Relaxed structures: Fm-3m TiN(100) on F-43m TaRuSb(100)

4 cells of TiN(100) on 2 of TaRuSb(100), with [01-1] along [001]; the film is strained by +2.6% and +2.6% in the plane and −0.8% along its normal. The learned potential PET-MAD placed the film on the substrate, for up to three pairs of terminations. DFT then relaxed up to 6 Å on each side of the interface, with the rest of the substrate held and the rest of the film rigid, and the same atoms of each slab alone.

The interface (24 N, 16 Ru, 16 Sb, 16 Ta and 24 Ti atoms), relaxed in r2SCAN+rVV10:
96
Lattice="4.342 4.342 0 -4.342 4.342 0 0 0 50.4" pbc="T T F"
Ru 0 6.51 7.023
Sb 0 0.266 8.038
Sb -0.002 4.067 8.036
Ta -2.034 6.514 8.366
Ta 2.028 6.514 8.367
Ru -2.171 4.342 9.791
Ru 2.17 4.343 9.789
Ta -0.001 0.015 11.279
Ta -0.001 4.331 11.279
Sb -2.167 6.513 11.337
Sb 2.165 6.512 11.336
Ru 0 2.171 12.832
Ru 0 6.513 12.832
Sb 0 0 14.367
Ta -2.171 2.171 14.367
Ta 2.171 2.171 14.367
Sb 0 4.342 14.367
Ru -2.171 4.342 15.902
Ru 2.171 4.342 15.902
Ta 0 0 17.437
Sb -2.171 2.171 17.437
Sb 2.171 2.171 17.437
Ta 0 4.342 17.437
Ru 0 2.171 18.972
Ru 0 6.513 18.972
Sb 0 0 20.507
Ta -2.171 2.171 20.507
Ta 2.171 2.171 20.507
Sb 0 4.342 20.507
Ru -2.171 4.342 22.043
Ru 2.171 4.342 22.043
Ta 0 0 23.578
Sb -2.171 2.171 23.578
Sb 2.171 2.171 23.578
Ta 0 4.342 23.578
Ru 0 2.171 25.113
Ru 0 6.513 25.113
Sb 0 0 26.621
Sb 0 4.342 26.621
Ta -2.164 6.513 26.67
Ta 2.164 6.513 26.67
Ru -2.171 4.341 28.174
Ru 2.171 4.341 28.174
Ta 0 0.091 29.625
Ta 0 4.25 29.626
Sb -1.981 6.513 29.828
Sb 1.981 6.512 29.828
Ru 0 2.17 31.037
Ti 0.001 4.427 32.949
Ti -2.152 6.51 32.898
N 0 6.511 32.915
Ti 2.152 6.511 32.898
Ti -0.001 8.594 32.948
N 0 2.168 33.005
N -2.171 4.34 32.954
N 2.171 4.34 32.954
N -2.164 2.168 34.97
Ti 0 2.168 34.972
N 2.163 2.168 34.97
Ti -2.171 4.339 35.004
N 0.001 4.34 34.965
Ti 2.171 4.34 35.004
Ti -0.001 6.51 35.026
N 0 8.681 34.965
N 0 2.168 37.087
N -2.17 4.34 37.106
Ti 0.001 4.347 37.082
N 2.171 4.34 37.106
Ti -2.14 6.51 37.096
N 0 6.51 37.103
Ti 2.141 6.512 37.096
Ti 0 8.674 37.082
N -2.168 2.169 39.169
Ti 0 2.17 39.193
N -4.339 4.34 39.169
Ti -2.171 4.34 39.193
N 0.003 4.34 39.169
Ti 2.171 4.34 39.193
N -2.168 6.511 39.169
Ti 0 6.512 39.193
N 0.002 2.167 41.279
N -2.169 4.338 41.279
Ti 0.001 4.339 41.259
N 2.173 4.338 41.279
Ti -2.17 6.51 41.259
N 0.002 6.509 41.279
Ti 2.172 6.51 41.259
Ti 0.001 8.681 41.259
Ti 0.003 2.166 43.234
Ti -2.168 4.338 43.234
Ti 2.174 4.338 43.234
Ti 0.003 6.508 43.234
N -2.167 2.169 43.392
N -4.338 4.34 43.392
N 0.004 4.34 43.392
N -2.167 6.511 43.392

The strained slab of Fm-3m TiN(100) alone (24 N and 24 Ti atoms), relaxed in r2SCAN+rVV10:
48
Lattice="4.342 4.342 0 -4.342 4.342 0 0 0 24" pbc="T T F"
N 0.002 2.17 6.744
N -2.169 4.34 6.744
N 2.173 4.34 6.744
N 0.002 6.512 6.744
Ti -2.169 2.169 6.894
Ti -4.34 4.34 6.894
Ti 0.002 4.34 6.894
Ti -2.169 6.511 6.894
N -2.169 2.169 8.851
Ti 0.002 2.17 8.883
N -4.34 4.34 8.851
Ti -2.169 4.341 8.883
N 0.002 4.34 8.851
Ti 2.173 4.341 8.883
N -2.169 6.511 8.851
Ti 0.002 6.512 8.883
Ti -2.169 2.17 10.935
Ti -4.34 4.341 10.935
Ti 0.002 4.341 10.935
Ti -2.169 6.512 10.935
N 0.002 2.17 10.976
N -2.169 4.341 10.976
N 2.173 4.341 10.976
N 0.002 6.512 10.976
N -2.167 2.17 13.033
N -4.338 4.341 13.033
N 0.004 4.341 13.033
N -2.167 6.512 13.033
Ti 0.001 2.171 13.057
Ti -2.17 4.341 13.057
Ti 2.172 4.341 13.057
Ti 0.001 6.513 13.057
Ti -2.169 2.169 15.123
N 0.003 2.168 15.143
Ti -4.34 4.34 15.123
N -2.168 4.339 15.143
Ti 0.002 4.34 15.123
N 2.174 4.339 15.143
Ti -2.169 6.511 15.123
N 0.003 6.51 15.143
Ti 0.004 2.167 17.099
Ti -2.167 4.338 17.099
Ti 2.175 4.338 17.099
Ti 0.004 6.51 17.099
N -2.166 2.17 17.256
N -4.337 4.341 17.256
N 0.005 4.341 17.256
N -2.166 6.512 17.256
